Relaxed structures from a DFT study of a regular Si-Si bond near the interface of SiO2 on Si0.5Ge0.5(001) strained to Si

They can include metastable forms and reference structures, such as a clean host or a free molecule. Learned potentials proposed many of the starting structures, and made any amorphous part.

A periodic cell (Ge44H6O69Si89, charge +1, net moment 1 μB), relaxed in r2SCAN:
208
Lattice="10.8886 0 0 0 10.8886 0 0.5626 0.159 30.5215" pbc="T T T"
O 2.875 8.19 0.099
O 8.393 2.702 0.238
Si 1.699 7.117 0.536
Si 4.416 4.16 0.626
Si 3.947 9.351 0.579
Si 1.32 1.265 0.669
Si 7.306 1.569 0.737
Si 7.517 7.364 0.728
Si 9.156 9.115 0.717
Si 9.457 3.816 0.825
Si 2.815 5.428 1.832
Ge 0.164 8.261 1.933
Ge 5.641 8.261 1.897
Si 2.832 0.023 1.961
Ge 5.751 2.823 2.035
Si 8.329 5.527 1.983
Ge 0.137 2.672 2.145
Si 8.317 10.85 2.083
Ge 4.247 1.412 3.316
Ge 4.232 6.797 3.254
Si 1.563 4.119 3.354
Si 7.049 4.186 3.446
Ge 9.751 6.82 3.39
Si 1.523 9.582 3.382
Si 6.91 9.584 3.431
Ge 9.657 1.298 3.515
Si 2.928 2.802 4.744
Si 2.917 8.21 4.705
Si 8.353 8.237 4.746
Ge 5.572 0.044 4.825
Si 8.363 2.797 4.828
Ge 0.214 5.433 4.816
Ge 5.591 5.481 4.793
Ge 0.19 10.846 4.886
Ge 1.596 1.417 6.165
Ge 7.004 1.421 6.201
Si 4.238 4.121 6.182
Si 9.715 4.104 6.211
Ge 1.615 6.849 6.168
Ge 7.029 6.87 6.156
Si 4.207 9.546 6.167
Si 9.663 9.526 6.222
Ge 0.221 2.782 7.614
Ge 5.635 2.816 7.61
Si 2.925 5.461 7.602
Si 8.36 5.468 7.562
Ge 0.209 8.214 7.598
Ge 5.646 8.258 7.577
Si 2.895 10.898 7.574
Si 8.346 10.907 7.604
Ge 4.229 1.401 8.956
Ge 9.699 1.396 9.003
Si 1.604 4.117 9.001
Si 7.041 4.161 8.977
Ge 4.29 6.845 8.983
Ge 9.708 6.819 8.978
Si 1.586 9.568 8.988
Si 7.015 9.583 9.004
Ge 5.622 0.059 10.383
Si 2.947 2.787 10.407
Si 8.387 2.852 10.378
Ge 0.22 5.446 10.398
Ge 5.667 5.459 10.427
Si 8.356 8.2 10.367
Si 2.975 8.26 10.376
Ge 0.196 10.877 10.411
Ge 6.977 1.525 11.735
Ge 1.687 6.817 11.737
Ge 1.617 1.383 11.783
Si 4.289 4.114 11.821
Si 9.72 4.154 11.82
Ge 7.067 6.832 11.842
Si 9.673 9.516 11.759
Si 4.292 9.597 11.802
Si 8.278 10.945 13.007
Ge 11.123 8.14 13.09
Ge 0.253 2.81 13.161
Si 3.015 5.476 13.223
Ge 5.694 8.277 13.209
Si 2.962 10.918 13.22
Ge 5.665 2.866 13.318
Si 8.394 5.45 13.294
Ge 9.642 1.382 14.364
Si 1.584 9.499 14.47
Si 7.076 9.674 14.546
Si 1.658 4.118 14.566
Ge 4.275 1.411 14.684
Ge 9.808 6.809 14.651
Ge 4.352 6.895 14.654
Si 7.077 4.175 14.797
Si 10.7 10.527 15.528
Si 9.022 8.851 15.587
Si 8.353 2.55 15.984
Si 2.78 8.144 15.959
Si 3.004 2.886 16.079
Ge 11.132 5.3 16.057
Ge 5.608 10.837 16.084
Ge 5.882 5.774 16.228
O 11.073 0.222 17.016
O 2.118 2.038 17.19
Si 10.077 3.484 17.207
Si 3.971 9.581 17.315
Si 4.193 4.538 17.363
Si 1.768 6.53 17.381
Si 7.225 1.015 17.451
Si 0.599 1.661 17.66
Si 8.487 9.026 17.797
O 3.001 5.559 17.885
H 3.076 10.608 17.912
O 8.07 10.613 18.036
Ge 6.878 7.236 18.128
H 9.664 3.918 18.555
O 6.744 1.939 18.703
O 4.941 3.884 18.652
O 0.997 7.146 18.675
O 9.715 8.711 18.834
Si 5.125 8.518 19.022
O 0.503 1.381 19.234
Si 6.239 3.298 19.426
O 7.465 4.366 19.512
Si 10.542 7.484 19.515
O 9.577 6.168 19.553
Si 7.975 5.893 19.8
O 5.749 9.799 19.854
O 4.336 7.599 20.12
Si 10.917 1.161 20.747
O 5.745 2.955 20.905
O 9.299 1.031 20.961
O 11.013 7.992 20.975
O 0.669 10.641 21.266
O 7.798 6.238 21.38
Si 5.556 10.317 21.381
O 4.55 0.68 21.49
O 0.539 2.462 21.53
O 3.166 2.881 21.581
Si 4.405 7.611 21.743
Si 4.623 2.258 21.834
Si 10.9 9.308 21.917
O 6.999 10.795 21.901
Si 8.569 0.145 22.122
O 1.51 4.86 22.085
O 2.912 7.224 22.206
O 4.904 9.085 22.22
O 9.319 9.597 22.169
Si 1.733 3.242 22.265
O 5.436 6.53 22.349
Si 6.925 6.04 22.73
Si 2.252 5.976 22.989
O 6.943 4.478 23.162
O 5.14 2.498 23.35
O 0.759 9.025 23.317
O 8.759 0.907 23.531
O 3.472 5.178 23.696
O 1.637 2.736 23.791
O 7.484 6.928 23.967
O 1.277 6.565 24.131
Si 6.187 3.439 24.151
H 2.135 3.185 24.48
Si 0.562 7.963 24.516
O 9.887 7.671 24.67
Si 8.13 1.163 24.988
O 7.215 2.496 24.956
O 5.376 4.326 25.238
Si 3.961 5.088 25.22
Si 8.48 7.164 25.221
O 7.244 10.749 25.416
O 4.091 6.566 25.843
O 2.798 4.186 25.9
O 1.157 8.545 25.889
O 9.363 1.426 26.004
O 8.677 5.755 26.013
O 7.93 8.305 26.24
O 5.426 8.864 26.237
H 2.736 10.508 26.197
Si 6.896 9.538 26.436
O 0.774 2.691 26.723
Si 4.543 7.682 26.924
Si 2.081 9.403 26.902
Si 10.159 2.229 27.149
Si 2.057 3.551 27.178
O 9.343 3.59 27.505
Si 8.964 5.169 27.49
O 3.214 8.393 27.52
O 3.139 2.597 27.905
O 5.27 4.207 27.945
O 6.957 10.191 27.926
O 1.673 4.785 28.136
O 10.201 6.025 28.145
O 5.415 6.886 28.051
O 1.146 10.014 28.078
O 5.452 1.505 28.232
O 10.328 1.189 28.389
O 7.613 5.369 28.356
Si 4.603 2.845 28.535
Si 6.029 5.492 28.606
Si 6.198 0.267 28.972
Si 0.594 5.571 29.032
Si 11.028 10.782 29.072
O 1.396 6.787 29.745
O 9.931 9.733 29.661
H 7.798 7.283 29.818
O 5.109 10.262 29.781
O 7.277 0.932 29.971
O 4.476 3.126 30.131
O 10.922 4.533 30.125
H 2.44 2.3 30.166
O 5.773 5.42 30.216
O 0.918 0.354 30.415

A periodic cell (Ge44H6O69Si89, charge +1, net moment 1 μB), relaxed in HSE06:
208
Lattice="10.8886 0 0 0 10.8886 0 0.5626 0.159 30.5215" pbc="T T T"
O 2.874 8.156 0.147
O 8.379 2.675 0.267
Si 4.403 4.148 0.636
Si 1.701 7.084 0.584
Si 3.942 9.318 0.63
Si 1.325 1.23 0.707
Si 9.149 9.102 0.747
Si 7.29 1.545 0.763
Si 9.446 3.789 0.846
Si 7.513 7.348 0.769
Si 2.809 5.402 1.865
Ge 5.631 8.231 1.941
Ge 5.725 2.797 2.048
Si 8.314 5.498 2.005
Ge 0.147 8.23 1.96
Si 2.812 10.869 2.003
Si 8.287 10.822 2.108
Ge 0.122 2.642 2.164
Ge 4.22 1.388 3.348
Ge 4.211 6.77 3.297
Si 1.545 4.091 3.386
Ge 9.72 6.796 3.423
Si 1.497 9.55 3.425
Ge 9.629 1.273 3.541
Si 7.022 4.162 3.469
Si 6.889 9.559 3.475
Si 2.886 8.18 4.731
Si 2.898 2.773 4.771
Si 8.33 2.771 4.838
Ge 0.18 5.401 4.839
Ge 5.558 5.44 4.818
Si 8.318 8.204 4.778
Ge 0.151 10.817 4.907
Ge 5.538 10.904 4.856
Ge 1.557 1.389 6.197
Ge 6.972 1.401 6.227
Si 4.197 4.091 6.219
Si 9.668 4.075 6.239
Ge 1.578 6.822 6.198
Ge 6.983 6.833 6.195
Si 4.163 9.516 6.201
Si 9.622 9.5 6.253
Ge 0.171 2.751 7.634
Ge 5.595 2.786 7.63
Si 2.877 5.429 7.622
Si 8.306 5.422 7.59
Ge 0.163 8.186 7.614
Ge 5.593 8.222 7.606
Si 2.843 10.859 7.596
Si 8.302 10.878 7.619
Ge 4.181 1.368 8.973
Ge 9.646 1.365 9.036
Si 1.546 4.094 9.024
Si 6.989 4.117 9.027
Ge 4.219 6.817 9.027
Ge 9.648 6.795 8.993
Si 1.53 9.535 9.024
Si 6.97 9.555 9.021
Si 2.892 2.758 10.401
Si 8.318 2.788 10.425
Ge 5.61 5.435 10.447
Ge 11.032 5.417 10.403
Si 2.884 8.218 10.421
Si 8.307 8.182 10.38
Ge 11.025 10.84 10.44
Ge 5.561 10.897 10.386
Ge 1.569 1.358 11.794
Ge 6.916 1.423 11.788
Si 4.213 4.085 11.823
Si 9.641 4.136 11.834
Ge 1.554 6.79 11.797
Si 9.611 9.487 11.804
Si 4.225 9.563 11.817
Ge 7.007 6.832 11.856
Ge 11.094 2.805 13.14
Si 8.21 10.842 13.102
Si 2.916 5.432 13.216
Ge 11.007 8.133 13.196
Ge 5.623 8.259 13.229
Si 2.928 10.908 13.227
Ge 5.589 2.817 13.288
Si 8.333 5.459 13.297
Ge 9.56 1.407 14.354
Si 1.59 9.463 14.502
Si 1.579 4.087 14.589
Ge 4.255 6.849 14.614
Ge 4.232 1.392 14.71
Si 6.97 4.171 14.714
Si 6.973 9.595 14.675
Ge 9.677 6.806 14.769
Si 10.663 10.516 15.368
Si 8.264 2.63 15.923
Si 2.775 8.117 15.991
Si 2.847 2.764 16.074
Ge 11.075 5.289 16.082
Si 8.383 8.353 16.109
Ge 5.686 5.622 16.151
Ge 5.561 10.854 16.154
O 1.865 1.739 16.976
O 10.701 10.897 17.102
Si 9.977 3.483 17.213
Si 7.191 1.169 17.419
Si 4.03 4.428 17.377
Si 1.724 6.522 17.386
Si 3.943 9.562 17.371
Si 0.403 1.589 17.643
Si 9.365 9.853 17.635
Ge 6.926 7.184 17.741
O 2.898 5.502 17.904
H 3.013 10.517 18.032
O 8.282 10.977 18.039
H 9.606 3.854 18.594
O 6.701 2.058 18.679
O 4.854 3.909 18.676
O 1.024 7.231 18.671
Si 5.322 8.542 18.909
O 9.945 9.008 18.872
O 0.402 1.25 19.192
Si 6.218 3.422 19.392
O 7.432 4.506 19.368
O 9.554 6.408 19.464
Si 10.605 7.646 19.516
Si 7.963 6.031 19.655
O 5.914 9.835 19.741
O 4.744 7.505 20.043
Si 10.942 1.204 20.764
O 5.816 3.116 20.903
O 9.342 1.107 21.037
O 11.068 8.076 20.995
O 7.738 6.298 21.245
O 4.678 0.778 21.314
Si 5.638 10.378 21.252
O 0.722 10.723 21.317
O 0.641 2.562 21.353
O 3.243 2.921 21.561
Si 4.554 7.642 21.657
Si 4.715 2.327 21.782
O 7.055 10.809 21.862
O 1.596 4.925 21.987
O 3.039 7.221 22.008
Si 10.954 9.383 21.955
O 4.903 9.177 22.054
Si 8.601 0.184 22.16
Si 1.797 3.313 22.182
O 9.372 9.651 22.184
O 5.536 6.67 22.475
Si 7.025 6.097 22.697
Si 2.351 6.044 22.878
O 6.993 4.541 23.149
O 5.233 2.512 23.299
O 0.811 9.118 23.345
O 8.746 0.915 23.576
O 1.604 2.798 23.69
O 3.515 5.235 23.651
O 7.726 6.949 23.877
O 1.38 6.665 23.996
Si 6.229 3.489 24.128
H 2.047 3.235 24.422
Si 0.682 8.02 24.52
O 10.034 7.695 24.78
Si 8.116 1.196 25.029
O 7.245 2.554 24.954
O 5.369 4.344 25.195
Si 3.955 5.108 25.191
Si 8.588 7.199 25.226
O 7.205 10.806 25.458
O 2.778 4.202 25.846
O 4.078 6.563 25.857
O 1.351 8.577 25.855
O 9.357 1.436 26.03
O 8.71 5.799 26.04
O 7.972 8.364 26.173
O 5.459 8.825 26.223
H 2.823 10.577 26.343
Si 6.899 9.549 26.441
O 0.793 2.68 26.691
Si 4.574 7.661 26.939
Si 2.163 9.425 26.965
Si 2.066 3.557 27.147
Si 10.187 2.229 27.159
O 9.387 3.603 27.498
Si 8.995 5.179 27.509
O 3.284 8.402 27.574
O 3.161 2.618 27.863
O 5.328 4.163 27.942
O 6.929 10.164 27.944
O 5.45 6.842 28.036
O 1.657 4.767 28.119
O 1.135 9.96 28.093
O 10.221 6.028 28.176
O 5.421 1.465 28.27
O 10.372 1.175 28.38
O 7.641 5.352 28.368
Si 4.609 2.833 28.539
Si 6.056 5.456 28.617
Si 6.184 0.237 29.009
Si 0.605 5.541 29.06
Si 11.037 10.761 29.089
O 9.928 9.737 29.692
O 1.424 6.73 29.784
O 5.116 10.231 29.836
H 7.781 7.267 29.863
O 7.271 0.916 29.983
O 4.444 3.142 30.121
O 10.911 4.5 30.135
H 2.481 2.257 30.218
O 5.774 5.394 30.218
O 0.94 0.333 30.416

A periodic cell (Ge44H6O69Si89, charge +2), relaxed in HSE06:
208
Lattice="10.8886 0 0 0 10.8886 0 0.5626 0.159 30.5215" pbc="T T T"
O 2.869 8.161 0.151
O 8.377 2.677 0.271
Si 4.4 4.147 0.625
Si 1.697 7.085 0.577
Si 3.941 9.32 0.623
Si 1.319 1.228 0.698
Si 9.143 9.1 0.736
Si 7.289 1.543 0.756
Si 9.447 3.791 0.84
Si 7.507 7.346 0.76
Si 2.809 5.402 1.864
Ge 5.628 8.229 1.937
Ge 5.719 2.794 2.042
Si 8.309 5.498 2.002
Ge 0.14 8.23 1.957
Si 2.809 10.871 1.999
Si 8.288 10.82 2.106
Ge 0.123 2.642 2.164
Ge 4.216 1.386 3.342
Ge 4.21 6.769 3.292
Si 1.544 4.093 3.381
Ge 9.716 6.794 3.418
Si 1.494 9.548 3.417
Ge 9.629 1.27 3.534
Si 7.017 4.158 3.46
Si 6.887 9.557 3.467
Si 2.884 8.177 4.731
Si 2.894 2.772 4.769
Si 8.326 2.767 4.835
Ge 0.176 5.398 4.837
Ge 5.557 5.438 4.818
Si 8.313 8.2 4.777
Ge 5.533 10.901 4.85
Ge 0.149 10.811 4.911
Ge 1.551 1.391 6.193
Ge 6.965 1.397 6.22
Si 4.194 4.088 6.215
Si 9.663 4.072 6.232
Ge 1.573 6.818 6.192
Ge 6.976 6.833 6.193
Si 4.16 9.516 6.195
Si 9.615 9.492 6.252
Ge 0.163 2.752 7.638
Ge 5.591 2.781 7.629
Si 2.872 5.425 7.62
Si 8.301 5.418 7.587
Ge 0.16 8.174 7.618
Ge 5.583 8.219 7.607
Si 2.837 10.859 7.59
Si 8.294 10.874 7.616
Ge 4.172 1.363 8.968
Ge 9.638 1.361 9.029
Si 1.543 4.094 9.026
Si 6.984 4.114 9.022
Ge 4.212 6.812 9.024
Ge 9.643 6.78 8.996
Si 1.526 9.532 9.016
Si 6.963 9.552 9.02
Si 2.889 2.757 10.4
Si 8.313 2.783 10.421
Ge 5.605 5.43 10.445
Ge 11.032 5.409 10.427
Si 2.876 8.215 10.417
Si 8.3 8.171 10.374
Ge 11.018 10.836 10.43
Ge 5.551 10.895 10.382
Ge 1.558 1.352 11.785
Ge 6.897 1.433 11.78
Si 4.202 4.09 11.822
Si 9.625 4.12 11.844
Ge 1.549 6.804 11.807
Si 9.598 9.488 11.79
Si 4.213 9.558 11.814
Ge 7.001 6.826 11.853
Si 8.177 10.827 13.073
Ge 11.095 2.784 13.153
Si 2.906 5.436 13.22
Ge 10.977 8.139 13.204
Ge 5.609 8.248 13.223
Si 2.921 10.914 13.218
Ge 5.578 2.825 13.29
Si 8.323 5.45 13.295
Ge 9.51 1.386 14.347
Si 1.599 9.438 14.51
Si 1.574 4.087 14.595
Ge 4.257 6.839 14.619
Ge 4.228 1.39 14.707
Si 6.967 4.17 14.719
Si 6.955 9.592 14.66
Ge 9.675 6.785 14.766
Si 10.757 10.609 15.376
Si 8.264 2.632 15.934
Si 2.79 8.107 16.006
Si 2.859 2.775 16.071
Ge 11.079 5.291 16.094
Si 8.389 8.352 16.066
Ge 5.706 5.636 16.161
Ge 5.561 10.857 16.154
O 1.865 1.751 16.965
O 10.724 10.913 17.098
Si 9.976 3.492 17.225
Si 7.192 1.169 17.425
Si 4.047 4.431 17.385
Si 1.734 6.518 17.4
Si 3.945 9.571 17.375
Si 9.387 9.856 17.615
Si 0.42 1.62 17.67
Ge 6.943 7.21 17.759
O 2.907 5.495 17.908
H 3.003 10.526 18.017
O 8.29 10.962 18.01
H 9.586 3.859 18.601
O 6.725 2.054 18.692
O 4.866 3.89 18.67
O 1.04 7.228 18.683
O 9.958 8.994 18.835
Si 5.327 8.569 18.92
O 0.42 1.247 19.204
Si 6.23 3.42 19.402
O 7.431 4.519 19.356
O 9.567 6.407 19.461
Si 10.617 7.646 19.519
Si 7.979 6.032 19.669
O 5.915 9.864 19.74
O 4.762 7.516 20.038
Si 10.95 1.214 20.782
O 5.824 3.122 20.909
O 9.348 1.115 21.035
O 11.066 8.095 20.991
O 4.677 0.791 21.318
O 7.755 6.295 21.253
Si 5.64 10.395 21.26
O 0.728 10.733 21.331
O 0.647 2.578 21.352
O 3.249 2.938 21.557
Si 4.565 7.649 21.658
Si 4.716 2.339 21.791
O 7.059 10.825 21.862
O 1.599 4.938 21.993
O 3.049 7.226 22
O 4.911 9.184 22.049
Si 10.956 9.394 21.967
Si 8.605 0.196 22.165
Si 1.804 3.328 22.187
O 9.373 9.661 22.184
O 5.549 6.674 22.465
Si 7.033 6.098 22.707
Si 2.364 6.053 22.883
O 6.997 4.543 23.155
O 5.234 2.52 23.305
O 0.813 9.12 23.351
O 8.752 0.928 23.578
O 3.53 5.24 23.648
O 1.611 2.801 23.689
O 7.73 6.955 23.881
O 1.405 6.678 24.007
Si 6.233 3.493 24.137
H 2.049 3.236 24.427
Si 0.689 8.023 24.53
O 10.044 7.682 24.78
Si 8.12 1.198 25.033
O 7.248 2.556 24.962
O 5.373 4.348 25.203
Si 3.959 5.112 25.192
Si 8.595 7.199 25.23
O 7.21 10.805 25.453
O 2.777 4.207 25.841
O 4.08 6.566 25.858
O 1.346 8.59 25.866
O 9.36 1.433 26.035
O 8.708 5.797 26.043
O 7.983 8.366 26.176
O 5.467 8.823 26.221
Si 6.906 9.549 26.437
H 2.833 10.584 26.353
O 0.795 2.681 26.689
Si 4.579 7.663 26.938
Si 2.171 9.431 26.971
Si 2.068 3.558 27.14
Si 10.19 2.229 27.159
O 9.39 3.602 27.504
Si 8.995 5.177 27.509
O 3.291 8.405 27.578
O 3.164 2.617 27.855
O 5.331 4.164 27.944
O 6.934 10.164 27.942
O 5.453 6.844 28.038
O 1.662 4.763 28.121
O 1.15 9.965 28.109
O 10.222 6.027 28.178
O 5.425 1.467 28.271
O 10.378 1.179 28.385
O 7.645 5.351 28.375
Si 4.61 2.833 28.532
Si 6.059 5.457 28.614
Si 6.187 0.236 29.002
Si 0.607 5.539 29.054
Si 11.037 10.761 29.09
O 9.925 9.733 29.685
O 1.425 6.731 29.781
O 5.119 10.232 29.834
H 7.774 7.262 29.856
O 7.274 0.91 29.984
O 4.437 3.141 30.117
O 10.917 4.503 30.14
H 2.471 2.248 30.201
O 5.774 5.394 30.218
O 0.92 0.327 30.434
